Relaxed structures from a DFT study of Ta(NtBu)(NEt2)3 adsorbed on 4H-SiC(0001), with one OH on each top Si atom

They can include metastable forms and reference structures, such as a clean host or a free molecule. Learned potentials proposed many of the starting structures, and made any amorphous part.

A slab (C104H83N4O22Si88Ta), relaxed in r2SCAN+rVV10 with the first 66 atoms held:
302
Lattice="14.0911 0 0 -4.026 12.7843 0 0 0 35" pbc="T T F"
H 0 0 5
H 3.02 0.581 5
H 6.039 1.162 5
H 9.059 1.743 5
H 12.078 2.324 5
H 1.007 2.905 5
H 4.026 3.486 5
H 7.046 4.067 5
H 10.065 4.649 5
H -1.006 5.23 5
H 2.013 5.811 5
H 5.033 6.392 5
H 8.052 6.973 5
H 11.072 7.554 5
H 0 8.135 5
H 3.02 8.716 5
H 6.039 9.297 5
H 9.059 9.879 5
H -2.013 10.46 5
H 1.007 11.041 5
H 4.026 11.622 5
H 7.046 12.203 5
C 0 0 6.098
C 3.019 0.581 6.098
C 6.039 1.162 6.098
C 9.059 1.743 6.098
C 12.078 2.324 6.098
C 1.006 2.906 6.098
C 4.026 3.487 6.098
C 7.045 4.068 6.098
C 10.065 4.649 6.098
C -1.006 5.23 6.098
C 2.013 5.811 6.098
C 5.032 6.392 6.098
C 8.052 6.973 6.098
C 11.072 7.554 6.098
C 0 8.136 6.098
C 3.019 8.717 6.098
C 6.039 9.298 6.098
C 9.059 9.879 6.098
C -2.013 10.46 6.098
C 1.006 11.041 6.098
C 4.026 11.622 6.098
C 7.045 12.203 6.098
Si 9.394 0 6.729
Si 12.414 0.581 6.729
Si 1.342 1.162 6.729
Si 4.362 1.743 6.729
Si 7.381 2.324 6.729
Si 10.4 2.906 6.729
Si -0.671 3.487 6.729
Si 2.349 4.068 6.729
Si 5.368 4.649 6.729
Si 8.387 5.23 6.729
Si 11.407 5.811 6.729
Si 0.336 6.392 6.729
Si 3.355 6.973 6.729
Si 6.375 7.554 6.729
Si 9.394 8.136 6.729
Si -1.677 8.717 6.729
Si 1.342 9.298 6.729
Si 4.362 9.879 6.729
Si 7.381 10.46 6.729
Si 10.4 11.041 6.729
Si -0.671 11.622 6.729
Si 2.349 12.203 6.729
C 9.395 -0.001 8.617
C 12.413 0.582 8.617
C 1.343 1.161 8.617
C 4.361 1.744 8.617
C 7.382 2.324 8.617
C 10.4 2.906 8.617
C -0.67 3.486 8.617
C 2.348 4.068 8.617
C 5.369 4.648 8.617
C 8.387 5.23 8.617
C 11.408 5.81 8.617
C 0.335 6.392 8.617
C 3.356 6.972 8.617
C 6.374 7.555 8.617
C 9.395 8.135 8.617
C -1.678 8.717 8.617
C 1.343 9.297 8.617
C 4.361 9.879 8.617
C 7.382 10.459 8.617
C 10.4 11.042 8.617
C -0.671 11.621 8.616
C 2.348 12.204 8.616
Si -0.001 0.001 9.245
Si 3.02 0.58 9.245
Si 6.038 1.163 9.245
Si 9.059 1.742 9.245
Si 12.077 2.325 9.245
Si 1.007 2.904 9.245
Si 4.025 3.487 9.246
Si 7.046 4.066 9.246
Si 10.064 4.65 9.246
Si -1.006 5.228 9.245
Si 2.012 5.811 9.246
Si 5.033 6.391 9.246
Si 8.051 6.974 9.245
Si 11.072 7.553 9.245
Si -0.001 8.136 9.245
Si 3.021 8.714 9.245
Si 6.038 9.298 9.246
Si 9.06 9.877 9.245
Si -2.014 10.461 9.245
Si 1.007 11.039 9.245
Si 4.025 11.623 9.245
Si 7.046 12.202 9.245
C -0.002 0.003 11.129
C 3.022 0.578 11.127
C 6.037 1.165 11.128
C 9.062 1.739 11.128
C 12.076 2.327 11.129
C 1.009 2.902 11.128
C 4.024 3.489 11.129
C 7.049 4.064 11.129
C 10.063 4.651 11.129
C -1.003 5.226 11.129
C 2.011 5.813 11.129
C 5.036 6.389 11.13
C 8.05 6.975 11.128
C 11.075 7.551 11.129
C -0.002 8.137 11.129
C 3.023 8.712 11.127
C 6.037 9.3 11.129
C 9.062 9.875 11.129
C -2.015 10.462 11.128
C 1.009 11.037 11.127
C 4.024 11.624 11.127
C 7.049 12.199 11.128
Si 7.713 0.584 11.763
Si 10.74 1.157 11.763
Si -0.339 1.747 11.764
Si 2.688 2.319 11.763
Si 5.7 2.908 11.765
Si 8.727 3.481 11.764
Si 11.739 4.071 11.764
Si 0.675 4.643 11.764
Si 3.688 5.233 11.766
Si 6.714 5.806 11.764
Si 9.726 6.395 11.765
Si -1.338 6.967 11.763
Si 1.675 7.557 11.764
Si 4.701 8.13 11.766
Si 7.714 8.72 11.763
Si 10.741 9.292 11.765
Si -0.339 9.882 11.763
Si 2.688 10.453 11.76
Si 5.7 11.045 11.762
Si 8.728 11.616 11.763
Si -2.352 12.207 11.764
Si 0.674 12.78 11.761
C 2.69 10.442 13.648
C 7.703 0.587 13.654
C 10.743 1.145 13.655
C -0.35 1.75 13.656
C 2.69 2.309 13.653
C 5.69 2.91 13.658
C 8.73 3.469 13.656
C 11.728 4.074 13.656
C 0.678 4.632 13.656
C 3.678 5.237 13.658
C 6.716 5.795 13.655
C 9.716 6.399 13.657
C -1.336 6.955 13.653
C 1.665 7.561 13.655
C 4.704 8.12 13.659
C 7.704 8.723 13.654
C 10.744 9.281 13.657
C -0.35 9.885 13.655
C 5.69 11.048 13.654
C 8.731 11.605 13.655
C -2.363 12.21 13.655
C 0.676 12.769 13.651
Si 14.07 0.005 14.264
Si 3.023 0.56 14.261
Si 6.019 1.163 14.264
Si 9.062 1.719 14.263
Si 12.057 2.329 14.266
Si 1.01 2.882 14.265
Si 4.005 3.49 14.265
Si 7.049 4.045 14.264
Si 10.044 4.653 14.266
Si -1.003 5.206 14.265
Si 1.993 5.816 14.267
Si 5.037 6.369 14.269
Si 8.031 6.978 14.265
Si 11.076 7.53 14.265
Si -0.021 8.139 14.26
Si 3.022 8.695 14.266
Si 6.021 9.303 14.263
Si 9.063 9.855 14.264
Si -2.032 10.466 14.267
Si 1.011 11.02 14.258
Si 4.003 11.624 14.259
Si 7.05 12.18 14.261
O 2.987 0.442 15.91
O 5.89 1.118 15.911
O 9.03 1.592 15.911
O 11.93 2.318 15.915
O 0.981 2.757 15.914
O 3.866 3.466 15.912
O 7.012 3.928 15.909
O 9.919 4.641 15.915
O -1.031 5.084 15.914
O 1.865 5.805 15.915
O 5.009 6.25 15.918
O 7.905 6.969 15.915
O 11.052 7.409 15.915
O -0.155 8.118 15.907
O 2.981 8.571 15.915
O 5.914 9.303 15.913
O 9.035 9.734 15.914
O -2.157 10.464 15.918
O 0.984 10.902 15.903
O 3.857 11.585 15.903
O 7.026 12.053 15.911
O 9.919 12.782 15.915
H 3.826 0.689 16.33
H 0.208 0.807 16.318
H 9.864 1.856 16.331
H 1.827 3 16.323
H 12.29 3.119 16.326
H 4.266 4.234 16.348
H 7.84 4.193 16.339
H -0.186 5.33 16.323
H 10.287 5.437 16.328
H 5.852 6.499 16.327
H 2.242 6.597 16.328
H -2.188 7.643 16.319
H 8.269 7.77 16.323
H 0.228 8.9 16.334
H 3.801 8.857 16.346
H 9.881 9.976 16.323
H 6.3 10.104 16.304
H 1.811 11.19 16.322
H -1.82 11.283 16.317
H 7.873 12.293 16.319
H 6.33 1.853 16.365
H 4.242 12.348 16.359
H -0.126 11.769 17.933
H 8.022 2.657 18.034
H 5.417 2.797 18.026
H 5.403 11.408 18.037
H 1.36 9.479 18.126
H 8.734 0.21 18.342
H -0.397 9.572 18.315
H 5.138 9.268 18.416
H 11.175 0.239 18.668
H 4.174 0.512 18.76
H 5.546 4.369 18.832
H 3.433 9.1 18.848
C 0.538 9.345 18.832
C 5.187 12.139 18.826
H -2.24 12.699 18.842
H 8.079 4.233 18.855
C -0.133 12.253 18.917
C 8.004 3.151 19.006
C 5.493 3.288 18.997
H 0.504 8.296 19.131
C 4.448 9.135 19.25
C 6.502 12.605 19.444
C -1.539 12.183 19.503
H 8.88 2.82 19.569
H 4.584 3.064 19.561
H -1.888 11.154 19.611
H 4.67 8.168 19.708
C 6.722 2.787 19.766
N 4.23 11.585 19.778
N 0.895 11.66 19.766
N 6.646 1.36 19.894
H 7.045 11.789 19.922
C 0.717 10.238 20.053
H 10.35 0.595 20.192
C 4.577 10.257 20.279
Ta 2.568 12.458 20.471
H -1.576 12.66 20.485
H 1.596 9.891 20.619
H -0.137 10.091 20.731
H 5.598 10.261 20.686
H 6.763 4.529 21.076
H 3.929 10.034 21.136
C 6.744 3.439 21.155
H 5.856 3.144 21.719
H 7.626 3.117 21.712
H 8.751 1.076 21.864
H 0.769 11.189 22.53
N 2.5 12.363 22.486
H 4.03 0.776 22.573
H 5.247 12.325 22.561
C 8.803 0.498 22.791
C 1.281 11.92 23.16
C 7.42 0.299 23.384
C 4.33 0.262 23.49
H 9.443 1.043 23.487
H 7.004 1.28 23.656
H -0.593 12.651 23.973
H 1.558 11.393 24.085
H 4.774 0.998 24.161
H 3.481 12.514 24.322

A slab (C104H83N4O22Si88Ta), relaxed in r2SCAN+rVV10 with the first 66 atoms held:
302
Lattice="14.0911 0 0 -4.026 12.7843 0 0 0 35" pbc="T T F"
H 0 0 5
H 3.02 0.581 5
H 6.039 1.162 5
H 9.059 1.743 5
H 12.078 2.324 5
H 1.007 2.905 5
H 4.026 3.486 5
H 7.046 4.067 5
H 10.065 4.649 5
H -1.006 5.23 5
H 2.013 5.811 5
H 5.033 6.392 5
H 8.052 6.973 5
H 11.072 7.554 5
H 0 8.135 5
H 3.02 8.716 5
H 6.039 9.297 5
H 9.059 9.879 5
H -2.013 10.46 5
H 1.007 11.041 5
H 4.026 11.622 5
H 7.046 12.203 5
C 0 0 6.098
C 3.019 0.581 6.098
C 6.039 1.162 6.098
C 9.059 1.743 6.098
C 12.078 2.324 6.098
C 1.006 2.906 6.098
C 4.026 3.487 6.098
C 7.045 4.068 6.098
C 10.065 4.649 6.098
C -1.006 5.23 6.098
C 2.013 5.811 6.098
C 5.032 6.392 6.098
C 8.052 6.973 6.098
C 11.072 7.554 6.098
C 0 8.136 6.098
C 3.019 8.717 6.098
C 6.039 9.298 6.098
C 9.059 9.879 6.098
C -2.013 10.46 6.098
C 1.006 11.041 6.098
C 4.026 11.622 6.098
C 7.045 12.203 6.098
Si 9.394 0 6.729
Si 12.414 0.581 6.729
Si 1.342 1.162 6.729
Si 4.362 1.743 6.729
Si 7.381 2.324 6.729
Si 10.4 2.906 6.729
Si -0.671 3.487 6.729
Si 2.349 4.068 6.729
Si 5.368 4.649 6.729
Si 8.387 5.23 6.729
Si 11.407 5.811 6.729
Si 0.336 6.392 6.729
Si 3.355 6.973 6.729
Si 6.375 7.554 6.729
Si 9.394 8.136 6.729
Si -1.677 8.717 6.729
Si 1.342 9.298 6.729
Si 4.362 9.879 6.729
Si 7.381 10.46 6.729
Si 10.4 11.041 6.729
Si -0.671 11.622 6.729
Si 2.349 12.203 6.729
C 9.395 -0.001 8.617
C 12.413 0.582 8.617
C 1.343 1.161 8.617
C 4.361 1.744 8.617
C 7.382 2.324 8.617
C 10.4 2.906 8.617
C -0.67 3.486 8.617
C 2.348 4.069 8.617
C 5.369 4.648 8.617
C 8.387 5.231 8.617
C 11.408 5.81 8.617
C 0.335 6.393 8.617
C 3.356 6.973 8.617
C 6.374 7.555 8.617
C 9.395 8.135 8.617
C -1.678 8.718 8.617
C 1.343 9.297 8.617
C 4.361 9.88 8.617
C 7.382 10.459 8.617
C 10.4 11.042 8.617
C -0.67 11.621 8.617
C 2.348 12.204 8.617
Si -0.001 0.001 9.246
Si 3.021 0.58 9.246
Si 6.038 1.163 9.246
Si 9.059 1.742 9.246
Si 12.077 2.326 9.245
Si 1.007 2.904 9.245
Si 4.025 3.488 9.246
Si 7.046 4.066 9.246
Si 10.064 4.65 9.245
Si -1.006 5.229 9.245
Si 2.012 5.812 9.246
Si 5.033 6.39 9.245
Si 8.051 6.974 9.245
Si 11.072 7.553 9.245
Si -0.001 8.137 9.245
Si 3.02 8.716 9.245
Si 6.038 9.299 9.245
Si 9.06 9.878 9.245
Si -2.014 10.461 9.246
Si 1.007 11.04 9.246
Si 4.025 11.623 9.245
Si 7.047 12.202 9.245
C -0.002 0.003 11.129
C 3.023 0.577 11.129
C 6.037 1.165 11.129
C 9.062 1.74 11.129
C 12.076 2.327 11.129
C 1.01 2.902 11.128
C 4.024 3.489 11.129
C 7.049 4.064 11.129
C 10.063 4.651 11.129
C -1.003 5.226 11.129
C 2.011 5.814 11.129
C 5.036 6.388 11.127
C 8.05 6.976 11.129
C 11.075 7.551 11.128
C -0.002 8.138 11.128
C 3.023 8.714 11.127
C 6.038 9.3 11.127
C 9.062 9.876 11.129
C -2.015 10.463 11.129
C 1.01 11.038 11.129
C 4.024 11.625 11.128
C 7.05 12.2 11.128
Si 7.713 0.585 11.764
Si 10.74 1.158 11.763
Si -0.339 1.748 11.765
Si 2.687 2.319 11.763
Si 5.7 2.909 11.764
Si 8.728 3.482 11.764
Si 11.739 4.072 11.764
Si 0.676 4.644 11.765
Si 3.687 5.234 11.765
Si 6.714 5.806 11.764
Si 9.727 6.396 11.763
Si -1.338 6.968 11.763
Si 1.674 7.559 11.764
Si 4.701 8.13 11.761
Si 7.714 8.72 11.763
Si 10.74 9.293 11.765
Si -0.339 9.883 11.764
Si 2.689 10.455 11.764
Si 5.7 11.046 11.761
Si 8.728 11.617 11.764
Si -2.352 12.207 11.765
Si 0.675 12.779 11.765
C 4.704 8.118 13.649
C 7.703 0.589 13.656
C 10.743 1.147 13.654
C -0.349 1.752 13.657
C 2.689 2.307 13.653
C 5.69 2.913 13.655
C 8.73 3.471 13.656
C 11.729 4.076 13.656
C 0.679 4.633 13.657
C 3.677 5.238 13.658
C 6.717 5.795 13.657
C 9.717 6.399 13.653
C -1.336 6.956 13.654
C 1.663 7.564 13.655
C 7.704 8.724 13.654
C 10.742 9.281 13.658
C -0.35 9.887 13.655
C 2.692 10.445 13.656
C 5.69 11.05 13.652
C 8.73 11.606 13.656
C -2.363 12.211 13.657
C 0.678 12.768 13.658
Si 14.07 0.006 14.266
Si 3.023 0.559 14.266
Si 6.019 1.168 14.267
Si 9.063 1.721 14.265
Si 12.058 2.33 14.265
Si 1.011 2.884 14.267
Si 4.005 3.49 14.261
Si 7.049 4.045 14.265
Si 10.045 4.655 14.265
Si -1.002 5.208 14.266
Si 1.993 5.819 14.265
Si 5.036 6.371 14.267
Si 8.034 6.978 14.262
Si 11.075 7.531 14.264
Si -0.022 8.141 14.262
Si 3.026 8.695 14.262
Si 6.017 9.303 14.253
Si 9.061 9.856 14.267
Si -2.034 10.466 14.266
Si 1.011 11.017 14.265
Si 4.007 11.628 14.265
Si 7.049 12.182 14.261
O 2.994 0.433 15.915
O 5.895 1.157 15.917
O 9.034 1.597 15.914
O 11.93 2.319 15.914
O 0.978 2.76 15.916
O 3.868 3.454 15.905
O 7.013 3.918 15.912
O 9.921 4.645 15.914
O -1.03 5.087 15.915
O 1.859 5.815 15.912
O 4.991 6.257 15.914
O 7.921 6.965 15.911
O 11.046 7.408 15.914
O -0.165 8.128 15.909
O 2.996 8.57 15.908
O 5.882 9.292 15.899
O 9.033 9.732 15.918
O -2.159 10.457 15.916
O 0.979 10.889 15.914
O 3.889 11.622 15.915
O 7.019 12.063 15.91
O 9.918 12.781 15.915
H 3.833 0.694 16.327
H 0.216 0.799 16.323
H 9.877 1.845 16.324
H 6.257 1.959 16.328
H 1.815 3.014 16.336
H 12.297 3.118 16.325
H 7.844 4.182 16.336
H -0.184 5.33 16.325
H 10.289 5.444 16.323
H 2.236 6.608 16.329
H -2.199 7.656 16.321
H 8.308 7.755 16.32
H 3.836 8.788 16.339
H 0.19 8.928 16.327
H 9.879 9.974 16.326
H 6.226 10.097 16.317
H 1.818 11.136 16.335
H -1.798 11.261 16.323
H 7.861 12.314 16.322
H 4.242 12.432 16.318
H 4.258 4.22 16.353
H 5.803 6.551 16.355
H 6.837 8.305 17.931
H 2.724 4.743 18.038
H 5.343 4.665 18.036
H 1.567 8.687 17.969
H 5.296 10.621 18.212
H 7.068 10.546 18.259
H 3.006 10.983 18.545
H 1.94 7.085 18.575
H 1.244 10.843 18.603
H 5.176 3.042 18.737
H -0.473 7.467 18.693
H 6.617 6.799 18.807
H 8.999 7.397 18.778
C 6.174 10.763 18.847
H 2.657 3.169 18.857
C 6.895 7.847 18.926
C 1.586 8.072 18.878
C 5.252 4.108 18.97
C 2.743 4.249 19.011
H 6.221 11.816 19.135
C 2.138 11.005 19.209
C 0.171 7.947 19.434
C 8.325 7.942 19.444
H 6.166 4.275 19.545
H 8.678 8.974 19.491
H 1.873 4.588 19.58
H 2.061 12.003 19.646
H -0.268 8.92 19.668
C 4.033 4.592 19.766
N 5.9 8.452 19.806
N 2.566 8.606 19.818
N 4.122 6.014 19.929
C 6.096 9.874 20.081
H 0.161 7.342 20.343
C 2.268 9.95 20.304
H 8.406 7.507 20.443
Ta 4.208 7.697 20.511
H 6.998 10.02 20.693
H 5.264 10.217 20.713
H 1.349 9.944 20.909
H 3.998 2.819 21.034
H 3.062 10.247 21
C 4.02 3.907 21.139
H 3.143 4.218 21.71
H 4.913 4.186 21.703
H 2.01 6.353 21.873
N 4.272 7.787 22.527
H 6.749 6.554 22.635
H 1.526 7.881 22.616
H 6.017 8.937 22.584
C 1.976 6.906 22.816
C 5.49 8.213 23.21
C 3.366 7.063 23.409
H 1.329 6.356 23.501
C 6.45 7.074 23.549
H 3.762 6.067 23.656
H 7.349 7.459 24.037
H 5.213 8.745 24.133
H 5.992 6.347 24.22
H 3.291 7.61 24.361

A slab (C104H83N4O22Si88Ta), relaxed in r2SCAN+rVV10 with the first 66 atoms held:
302
Lattice="14.0911 0 0 -4.026 12.7843 0 0 0 35" pbc="T T F"
H 0 0 5
H 3.02 0.581 5
H 6.039 1.162 5
H 9.059 1.743 5
H 12.078 2.324 5
H 1.007 2.905 5
H 4.026 3.486 5
H 7.046 4.067 5
H 10.065 4.649 5
H -1.006 5.23 5
H 2.013 5.811 5
H 5.033 6.392 5
H 8.052 6.973 5
H 11.072 7.554 5
H 0 8.135 5
H 3.02 8.716 5
H 6.039 9.297 5
H 9.059 9.879 5
H -2.013 10.46 5
H 1.007 11.041 5
H 4.026 11.622 5
H 7.046 12.203 5
C 0 0 6.098
C 3.019 0.581 6.098
C 6.039 1.162 6.098
C 9.059 1.743 6.098
C 12.078 2.324 6.098
C 1.006 2.906 6.098
C 4.026 3.487 6.098
C 7.045 4.068 6.098
C 10.065 4.649 6.098
C -1.006 5.23 6.098
C 2.013 5.811 6.098
C 5.032 6.392 6.098
C 8.052 6.973 6.098
C 11.072 7.554 6.098
C 0 8.136 6.098
C 3.019 8.717 6.098
C 6.039 9.298 6.098
C 9.059 9.879 6.098
C -2.013 10.46 6.098
C 1.006 11.041 6.098
C 4.026 11.622 6.098
C 7.045 12.203 6.098
Si 9.394 0 6.729
Si 12.414 0.581 6.729
Si 1.342 1.162 6.729
Si 4.362 1.743 6.729
Si 7.381 2.324 6.729
Si 10.4 2.906 6.729
Si -0.671 3.487 6.729
Si 2.349 4.068 6.729
Si 5.368 4.649 6.729
Si 8.387 5.23 6.729
Si 11.407 5.811 6.729
Si 0.336 6.392 6.729
Si 3.355 6.973 6.729
Si 6.375 7.554 6.729
Si 9.394 8.136 6.729
Si -1.677 8.717 6.729
Si 1.342 9.298 6.729
Si 4.362 9.879 6.729
Si 7.381 10.46 6.729
Si 10.4 11.041 6.729
Si -0.671 11.622 6.729
Si 2.349 12.203 6.729
C 9.395 -0.001 8.617
C 12.413 0.582 8.617
C 1.343 1.161 8.617
C 4.361 1.744 8.617
C 7.382 2.324 8.617
C 10.4 2.906 8.617
C -0.67 3.486 8.617
C 2.348 4.069 8.617
C 5.369 4.648 8.617
C 8.387 5.231 8.617
C 11.408 5.81 8.617
C 0.335 6.393 8.617
C 3.356 6.972 8.617
C 6.374 7.555 8.617
C 9.395 8.135 8.617
C -1.678 8.717 8.617
C 1.343 9.297 8.617
C 4.361 9.88 8.617
C 7.382 10.459 8.617
C 10.4 11.042 8.617
C -0.67 11.621 8.617
C 2.348 12.204 8.616
Si -0.001 0.001 9.246
Si 3.02 0.58 9.245
Si 6.038 1.163 9.245
Si 9.059 1.742 9.246
Si 12.077 2.325 9.245
Si 1.007 2.904 9.246
Si 4.025 3.488 9.246
Si 7.046 4.066 9.246
Si 10.064 4.65 9.246
Si -1.006 5.228 9.245
Si 2.012 5.812 9.246
Si 5.033 6.391 9.246
Si 8.051 6.974 9.245
Si 11.072 7.553 9.245
Si -0.001 8.136 9.246
Si 3.02 8.715 9.245
Si 6.038 9.298 9.245
Si 9.06 9.878 9.245
Si -2.014 10.461 9.245
Si 1.007 11.04 9.245
Si 4.025 11.623 9.245
Si 7.047 12.202 9.245
C -0.002 0.003 11.129
C 3.022 0.578 11.129
C 6.037 1.165 11.129
C 9.062 1.74 11.129
C 12.076 2.327 11.129
C 1.01 2.902 11.13
C 4.024 3.489 11.129
C 7.049 4.064 11.129
C 10.063 4.651 11.129
C -1.003 5.226 11.128
C 2.011 5.813 11.13
C 5.036 6.388 11.129
C 8.05 6.975 11.128
C 11.074 7.551 11.128
C -0.002 8.138 11.129
C 3.023 8.712 11.128
C 6.037 9.3 11.128
C 9.062 9.875 11.128
C -2.015 10.463 11.129
C 1.01 11.037 11.127
C 4.024 11.625 11.127
C 7.05 12.2 11.127
Si 7.713 0.584 11.764
Si 10.74 1.158 11.763
Si -0.339 1.747 11.765
Si 2.688 2.319 11.765
Si 5.7 2.91 11.764
Si 8.727 3.481 11.765
Si 11.739 4.072 11.765
Si 0.675 4.643 11.765
Si 3.687 5.234 11.766
Si 6.714 5.806 11.765
Si 9.726 6.396 11.764
Si -1.339 6.967 11.762
Si 1.674 7.558 11.765
Si 4.701 8.13 11.764
Si 7.714 8.72 11.762
Si 10.741 9.292 11.764
Si -0.339 9.883 11.764
Si 2.689 10.454 11.761
Si 5.701 11.046 11.76
Si 8.728 11.617 11.763
Si -2.352 12.207 11.765
Si 0.675 12.779 11.762
C 5.692 11.05 13.649
C 7.702 0.587 13.658
C 10.743 1.147 13.654
C -0.35 1.75 13.657
C 2.691 2.307 13.658
C 5.69 2.914 13.655
C 8.729 3.47 13.657
C 11.728 4.075 13.657
C 0.677 4.632 13.657
C 3.676 5.238 13.658
C 6.716 5.795 13.659
C 9.715 6.399 13.656
C -1.337 6.956 13.652
C 1.663 7.561 13.658
C 4.703 8.119 13.656
C 7.704 8.724 13.652
C 10.744 9.281 13.655
C -0.348 9.888 13.656
C 2.692 10.443 13.65
C 8.73 11.606 13.655
C -2.363 12.21 13.657
C 0.677 12.768 13.652
Si 14.07 0.005 14.265
Si 3.025 0.557 14.266
Si 6.017 1.168 14.261
Si 9.062 1.719 14.266
Si 12.057 2.33 14.266
Si 1.01 2.882 14.267
Si 4.006 3.492 14.267
Si 7.049 4.044 14.267
Si 10.044 4.654 14.266
Si -1.003 5.208 14.266
Si 1.992 5.816 14.267
Si 5.035 6.37 14.267
Si 8.031 6.979 14.265
Si 11.075 7.531 14.264
Si -0.024 8.141 14.261
Si 3.023 8.695 14.266
Si 6.02 9.305 14.256
Si 9.063 9.856 14.262
Si -2.032 10.465 14.267
Si 1.014 11.02 14.261
Si 4.008 11.624 14.261
Si 7.05 12.182 14.26
O 3 0.428 15.915
O 5.88 1.161 15.908
O 9.034 1.595 15.915
O 11.93 2.318 15.915
O 0.98 2.755 15.915
O 3.883 3.483 15.916
O 7.022 3.921 15.917
O 9.916 4.645 15.915
O -1.032 5.085 15.915
O 1.863 5.795 15.916
O 5.005 6.243 15.917
O 7.907 6.975 15.916
O 11.048 7.408 15.914
O -0.177 8.116 15.905
O 2.973 8.57 15.913
O 5.901 9.299 15.901
O 9.037 9.731 15.911
O -2.16 10.45 15.915
O 0.996 10.907 15.908
O 3.882 11.581 15.908
O 7.021 12.066 15.91
O 9.915 12.777 15.915
H 3.85 0.661 16.322
H 0.216 0.791 16.326
H 9.88 1.831 16.328
H 6.241 1.961 16.322
H 1.82 3.008 16.329
H 12.293 3.117 16.327
H 7.867 4.166 16.325
H 4.241 4.287 16.324
H -0.192 5.341 16.327
H 10.284 5.444 16.324
H 5.845 6.496 16.331
H 2.235 6.581 16.343
H -2.194 7.652 16.317
H 8.29 7.771 16.317
H 0.192 8.894 16.35
H 9.881 9.98 16.321
H 6.266 10.095 16.317
H 1.85 11.125 16.317
H -1.785 11.242 16.334
H 7.869 12.305 16.318
H 3.775 8.876 16.364
H 4.268 12.35 16.355
H 7.329 0.473 18.002
H 1.563 7.947 17.985
H 5.539 8.249 18.009
H 0.286 10.197 18.123
H 7.475 9.383 18.189
H 6.628 10.936 18.245
H 2.139 12.022 18.447
H 10.031 0.337 18.643
H 5.178 1.481 18.666
H 8.984 1.758 18.684
H 0.155 7.171 18.739
C 6.78 0.045 18.85
C 7.232 10.235 18.826
C 1.104 7.677 18.937
H 4.088 7.761 18.87
H -1.063 9.382 18.94
H 5.76 5.971 18.991
C 5.135 8.035 19.006
C -0.099 9.876 19.092
H 8.171 10.728 19.088
C 9.564 1.072 19.304
C 5.873 1.125 19.432
H 1.768 6.981 19.456
C 5.897 6.861 19.611
H 6.97 7.054 19.672
H -0.26 10.77 19.7
H 10.352 1.651 19.79
H 6.439 1.989 19.786
C 0.898 8.939 19.785
N 5.155 9.241 19.83
N 3.681 12.236 19.806
N 2.161 9.605 19.927
C 6.479 9.809 20.077
H 5.29 0.734 20.268
C 8.688 0.388 20.351
Ta 3.667 10.36 20.509
H 5.532 6.637 20.616
H 7.091 9.106 20.661
H 6.356 10.687 20.73
H 8.189 1.158 20.958
H -0.584 7.996 21.076
H 5.302 12.627 21.055
C 0.358 8.545 21.166
H 1.083 7.915 21.685
H 0.183 9.436 21.773
H 1.376 11.562 21.858
N 3.762 10.355 22.525
H 5.63 9.418 22.591
H 2.45 12.772 22.567
H 3.926 7.599 22.693
C 1.841 11.895 22.79
C 4.743 9.527 23.221
C 2.684 10.79 23.404
H 1.043 12.189 23.474
C 4.237 8.136 23.593
H 2.028 9.949 23.674
H 5.022 7.559 24.087
H 5.071 10.053 24.131
H 3.384 8.185 24.271
H 3.124 11.153 24.345
